Relaxed structures: P-421c Pd4Se(001) on Fm-3m Cu(100)

1 cell of Pd4Se(001) on 4 of Cu(100), with [100] along [011]; the film is strained by −3.9% and −3.9% in the plane and +6.6% along its normal. The learned potential PET-MAD placed the film on the substrate, for up to three pairs of terminations. DFT then relaxed up to 6 Å on each side of the interface, with the rest of the substrate held and the rest of the film rigid, and the same atoms of each slab alone.

The interface (28 Cu, 20 Pd and 5 Se atoms), relaxed in r2SCAN+rVV10:
53
Lattice="5.0479 0 0 0 5.0479 0 0 0 40.32" pbc="T T F"
Cu 0 2.523 7.048
Cu 2.524 2.523 7.048
Cu 0 5.047 7.048
Cu 2.524 5.047 7.048
Cu 1.261 1.261 8.766
Cu 3.785 1.261 8.766
Cu 1.261 3.784 8.766
Cu 3.785 3.784 8.766
Cu 0.001 0.001 10.544
Cu 2.525 0.001 10.544
Cu 0.001 2.525 10.544
Cu 2.525 2.525 10.544
Cu 1.262 1.262 12.298
Cu 3.786 1.262 12.298
Cu 1.262 3.786 12.298
Cu 3.786 3.786 12.298
Cu 0.001 0 14.039
Cu 0.001 2.524 14.045
Cu 2.525 0 14.081
Cu 2.525 2.524 14.091
Cu 1.21 1.252 15.836
Cu 3.846 1.251 15.835
Cu 1.206 3.795 15.835
Cu 3.842 3.795 15.835
Cu 2.527 2.524 17.381
Cu 2.526 5.046 17.451
Cu 0.003 0 17.825
Cu 0.005 2.523 17.789
Pd 1.743 1.353 19.384
Pd 3.32 3.692 19.382
Pd 4.332 1.227 20.226
Pd 0.732 3.821 20.219
Se 2.532 5.045 21.339
Pd 1.298 1.902 22.202
Pd 3.784 3.154 22.204
Pd 3.846 0.646 23.395
Pd 1.237 4.409 23.405
Se 0.021 2.522 24.306
Pd 1.889 1.326 25.257
Pd 3.208 3.732 25.253
Pd 4.408 1.211 26.409
Pd 0.683 3.841 26.407
Se 2.546 0.001 27.345
Pd 1.339 1.869 28.277
Pd 3.754 3.183 28.276
Pd 3.845 0.651 29.415
Pd 1.246 4.398 29.415
Se 0.017 2.529 30.334
Pd 1.857 1.334 31.359
Pd 3.226 3.719 31.362
Pd 4.395 1.178 32.336
Pd 0.686 3.876 32.34
Se 2.542 0.001 33.347

The strained slab of P-421c Pd4Se(001) alone (20 Pd and 5 Se atoms), relaxed in r2SCAN+rVV10:
25
Lattice="5.0479 0 0 0 5.0479 0 0 0 28" pbc="T T F"
Pd 1.824 1.377 6.984
Pd 3.279 3.662 6.983
Pd 4.418 1.248 7.986
Pd 0.685 3.793 7.984
Se 2.552 5.042 8.811
Pd 1.346 1.863 9.847
Pd 3.765 3.181 9.85
Pd 3.853 0.647 10.995
Pd 1.261 4.397 11
Se 0.036 2.518 11.911
Pd 1.903 1.32 12.863
Pd 3.221 3.725 12.859
Pd 4.422 1.204 14.016
Pd 0.697 3.835 14.013
Se 2.56 5.042 14.951
Pd 1.353 1.862 15.884
Pd 3.768 3.177 15.883
Pd 3.858 0.645 17.021
Pd 1.26 4.391 17.021
Se 0.03 2.522 17.941
Pd 1.871 1.327 18.966
Pd 3.24 3.713 18.968
Pd 4.409 1.171 19.942
Pd 0.7 3.869 19.947
Se 2.555 5.043 20.954

The interface (28 Cu, 20 Pd and 5 Se atoms), relaxed in r2SCAN+rVV10:
53
Lattice="5.0479 0 0 0 5.0479 0 0 0 40.32" pbc="T T F"
Cu 0 2.523 7.084
Cu 2.524 2.523 7.084
Cu 0 5.047 7.084
Cu 2.524 5.047 7.084
Cu 1.261 1.261 8.802
Cu 3.785 1.261 8.802
Cu 1.261 3.784 8.802
Cu 3.785 3.784 8.802
Cu 0.001 0.001 10.58
Cu 2.525 0.001 10.58
Cu 0.001 2.525 10.58
Cu 2.525 2.525 10.58
Cu 1.262 1.262 12.334
Cu 3.786 1.262 12.334
Cu 1.262 3.786 12.334
Cu 3.786 3.786 12.334
Cu 0.003 0 14.121
Cu 2.527 0 14.114
Cu 0.003 2.522 14.081
Cu 2.526 2.521 14.078
Cu 1.275 1.309 15.889
Cu 3.787 1.301 15.866
Cu 1.273 3.742 15.861
Cu 3.785 3.732 15.879
Cu 0.007 5.039 17.457
Cu 2.538 5.036 17.527
Cu 0.006 2.527 17.805
Cu 2.534 2.524 17.758
Pd 1.193 0.771 19.479
Pd 3.897 4.341 19.527
Se 2.614 2.494 20.302
Pd 0.792 3.714 21.328
Pd 4.433 1.341 21.387
Pd 1.925 1.188 22.446
Pd 3.295 3.831 22.443
Se 0.091 5.023 23.436
Pd 3.913 1.847 24.346
Pd 1.318 3.155 24.336
Pd 1.405 0.632 25.502
Pd 3.813 4.365 25.506
Se 2.61 2.497 26.441
Pd 4.476 1.298 27.38
Pd 0.746 3.704 27.376
Pd 1.938 1.024 28.379
Pd 3.325 3.727 28.624
Se 0.046 0.143 29.653
Pd 0.805 2.963 30.026
Pd 3.45 1.628 30.515
Pd 2.833 4.065 31.4
Pd 1.084 0.967 31.87
Pd 0.011 3.449 32.686
Pd 3.751 0.883 33.113
Se 2.243 2.745 33.312

The strained slab of P-421c Pd4Se(001) alone (20 Pd and 5 Se atoms), relaxed in r2SCAN+rVV10:
25
Lattice="5.0479 0 0 0 5.0479 0 0 0 26.88" pbc="T T F"
Se 2.539 2.148 6.53
Pd 4.398 3.661 6.833
Pd 1.811 4.961 7.25
Pd 4.239 0.984 8.061
Pd 1.218 2.666 8.452
Pd 3.608 3.299 9.423
Pd 2.255 0.661 9.906
Se 0.011 4.989 10.254
Pd 1.438 3.156 11.264
Pd 4.139 1.794 11.562
Pd 1.439 0.593 12.544
Pd 3.846 4.325 12.548
Se 2.644 2.457 13.483
Pd 4.51 1.258 14.422
Pd 0.78 3.664 14.418
Pd 1.971 0.985 15.421
Pd 3.358 3.687 15.667
Se 0.08 0.103 16.695
Pd 0.839 2.923 17.068
Pd 3.484 1.588 17.557
Pd 2.867 4.025 18.443
Pd 1.118 0.927 18.912
Pd 0.045 3.409 19.728
Pd 3.784 0.843 20.155
Se 2.277 2.705 20.354

The interface (28 Cu, 20 Pd and 5 Se atoms), relaxed in r2SCAN+rVV10:
53
Lattice="5.0479 0 0 0 5.0479 0 0 0 40.32" pbc="T T F"
Cu 0 2.523 7.155
Cu 2.524 2.523 7.155
Cu 0 5.047 7.155
Cu 2.524 5.047 7.155
Cu 1.261 1.261 8.873
Cu 3.785 1.261 8.873
Cu 1.261 3.784 8.873
Cu 3.785 3.784 8.873
Cu 0.001 0.001 10.651
Cu 2.525 0.001 10.651
Cu 0.001 2.525 10.651
Cu 2.525 2.525 10.651
Cu 1.262 1.262 12.405
Cu 3.786 1.262 12.405
Cu 1.262 3.786 12.405
Cu 3.786 3.786 12.405
Cu 0.009 0.004 14.154
Cu 2.532 0.003 14.173
Cu 0.009 2.528 14.166
Cu 2.532 2.529 14.185
Cu 1.252 1.256 15.943
Cu 3.83 3.808 15.944
Cu 3.828 1.258 15.952
Cu 1.253 3.808 15.951
Cu 2.533 2.582 17.563
Cu 2.566 0.018 17.713
Cu 0.017 2.499 17.806
Cu 0.057 4.997 17.793
Se 3.073 1.52 19.593
Pd 1.516 3.671 19.616
Pd 0.46 1.094 20.14
Pd 4.069 3.365 20.928
Pd 2.9 0.649 21.825
Se 0.81 4.442 22.105
Pd 0.111 1.563 23.16
Pd 2.49 3.037 23.244
Pd 5.004 4.124 24.389
Pd 2.559 0.411 24.485
Se 3.794 2.251 25.321
Pd 0.612 1.052 26.26
Pd 1.929 3.457 26.256
Pd 3.13 0.936 27.413
Pd 4.453 3.567 27.41
Se 1.269 4.771 28.341
Pd 0.055 1.591 29.269
Pd 2.491 2.911 29.273
Pd 2.574 0.389 30.398
Pd 5.021 4.112 30.401
Se 3.791 2.252 31.4
Pd 0.604 1.009 32.299
Pd 1.941 3.504 32.303
Pd 3.053 0.867 33.227
Pd 4.54 3.648 33.219

The strained slab of P-421c Pd4Se(001) alone (20 Pd and 5 Se atoms), relaxed in r2SCAN+rVV10:
25
Lattice="5.0479 0 0 0 5.0479 0 0 0 28" pbc="T T F"
Se 3.948 2.352 7.055
Pd 0.739 1.131 8.061
Pd 2.068 3.516 8.06
Pd 3.272 1.016 9.048
Pd 4.582 3.65 9.068
Se 1.418 4.847 10.033
Pd 0.192 1.674 10.965
Pd 2.621 2.962 10.976
Pd 2.724 0.439 12.12
Pd 0.1 4.197 12.117
Se 3.94 2.314 13.048
Pd 0.758 1.115 13.988
Pd 2.076 3.521 13.983
Pd 3.277 1 15.14
Pd 4.6 3.631 15.137
Se 1.416 4.834 16.068
Pd 0.202 1.654 16.997
Pd 2.638 2.975 17
Pd 2.721 0.452 18.125
Pd 0.12 4.176 18.129
Se 3.938 2.315 19.127
Pd 0.75 1.073 20.026
Pd 2.088 3.567 20.03
Pd 4.687 3.712 20.946
Pd 3.199 0.93 20.954
